Relaxed surfaces of Ti5CuSb2 (I4/mcm)

Miller indices refer to the conventional cell with roughly a = 10.4 Å, c = 5.1 Å. A slab's termination, or an adsorbate's site, needn't be the most stable one. Unless it was free, the lattice is the bulk crystal's, which may come from another functional.

A (100) slab (4 Cu, 8 Sb and 20 Ti atoms), relaxed in RPBE:
32
Lattice="5.1932 0 0 0 10.5323 0 0 0 24.4831" pbc="T T F"
Sb 0 3.4 7.729
Sb 2.597 7.132 7.729
Ti 0 0.651 7.806
Ti 2.597 9.882 7.806
Ti 2.597 2.173 8.712
Ti 0 8.359 8.712
Ti 1.298 5.266 9.454
Ti 3.895 5.266 9.454
Cu 1.298 0 9.917
Cu 3.895 0 9.917
Ti 0 2.254 10.423
Ti 2.597 8.278 10.423
Sb 2.597 3.529 11.22
Sb 0 7.003 11.22
Ti 2.597 0.822 12.075
Ti 0 9.71 12.075
Ti 0 4.444 12.408
Ti 2.597 6.089 12.408
Sb 0 1.737 13.264
Sb 2.597 8.796 13.264
Ti 2.597 3.012 14.061
Ti 0 7.52 14.061
Cu 1.298 5.266 14.566
Cu 3.895 5.266 14.566
Ti 1.298 0 15.03
Ti 3.895 0 15.03
Ti 0 3.093 15.771
Ti 2.597 7.439 15.771
Ti 2.597 4.616 16.677
Ti 0 5.917 16.677
Sb 2.597 1.866 16.754
Sb 0 8.666 16.754

A (100) slab with O added as an adsorbate (4 Cu, 1 O, 8 Sb and 20 Ti atoms), relaxed in RPBE with the first 20 atoms held:
33
Lattice="5.1932 0 0 0 10.5323 0 0 0 24.4831" pbc="T T F"
Sb 0 3.4 6.479
Sb 2.597 7.132 6.479
Ti 0 0.651 6.556
Ti 2.597 9.882 6.556
Ti 2.597 2.173 7.462
Ti 0 8.359 7.462
Ti 1.298 5.266 8.204
Ti 3.895 5.266 8.204
Cu 1.298 0 8.667
Cu 3.895 0 8.667
Ti 0 2.254 9.173
Ti 2.597 8.278 9.173
Sb 2.597 3.529 9.97
Sb 0 7.003 9.97
Ti 2.597 0.822 10.825
Ti 0 9.71 10.825
Ti 0 4.444 11.158
Ti 2.597 6.089 11.158
Sb 0 1.737 12.014
Sb 2.597 8.796 12.014
Ti 2.597 3.001 12.833
Ti 0.017 7.518 12.802
Cu 3.902 5.3 13.292
Cu 1.302 5.242 13.377
Ti 1.268 10.492 13.721
Ti 3.869 0.027 13.772
Ti 2.617 7.426 14.49
Ti 5.128 3.063 14.563
Ti 2.716 4.492 15.426
Sb 2.412 1.754 15.496
Ti 0.06 5.954 15.492
Sb 5.175 8.678 15.481
O 4.512 4.351 16.118

A (100) slab with O added as an adsorbate (4 Cu, 1 O, 8 Sb and 20 Ti atoms), relaxed in RPBE with the first 20 atoms held:
33
Lattice="5.1932 0 0 0 10.5323 0 0 0 24.4831" pbc="T T F"
Sb 0 3.4 6.479
Sb 2.597 7.132 6.479
Ti 0 0.651 6.556
Ti 2.597 9.882 6.556
Ti 2.597 2.173 7.462
Ti 0 8.359 7.462
Ti 1.298 5.266 8.204
Ti 3.895 5.266 8.204
Cu 1.298 0 8.667
Cu 3.895 0 8.667
Ti 0 2.254 9.173
Ti 2.597 8.278 9.173
Sb 2.597 3.529 9.97
Sb 0 7.003 9.97
Ti 2.597 0.822 10.825
Ti 0 9.71 10.825
Ti 0 4.444 11.158
Ti 2.597 6.089 11.158
Sb 0 1.737 12.014
Sb 2.597 8.796 12.014
Ti 2.613 3.017 12.801
Ti 5.176 7.515 12.801
Cu 1.298 5.266 13.383
Cu 3.895 5.266 13.419
Ti 3.895 0 13.727
Ti 1.298 0 13.763
Ti 0.012 3.018 14.484
Ti 2.585 7.515 14.484
Sb 2.638 1.834 15.471
Sb 5.151 8.698 15.471
Ti 2.543 4.572 15.568
Ti 0.053 5.961 15.568
O 1.298 5.266 16.723
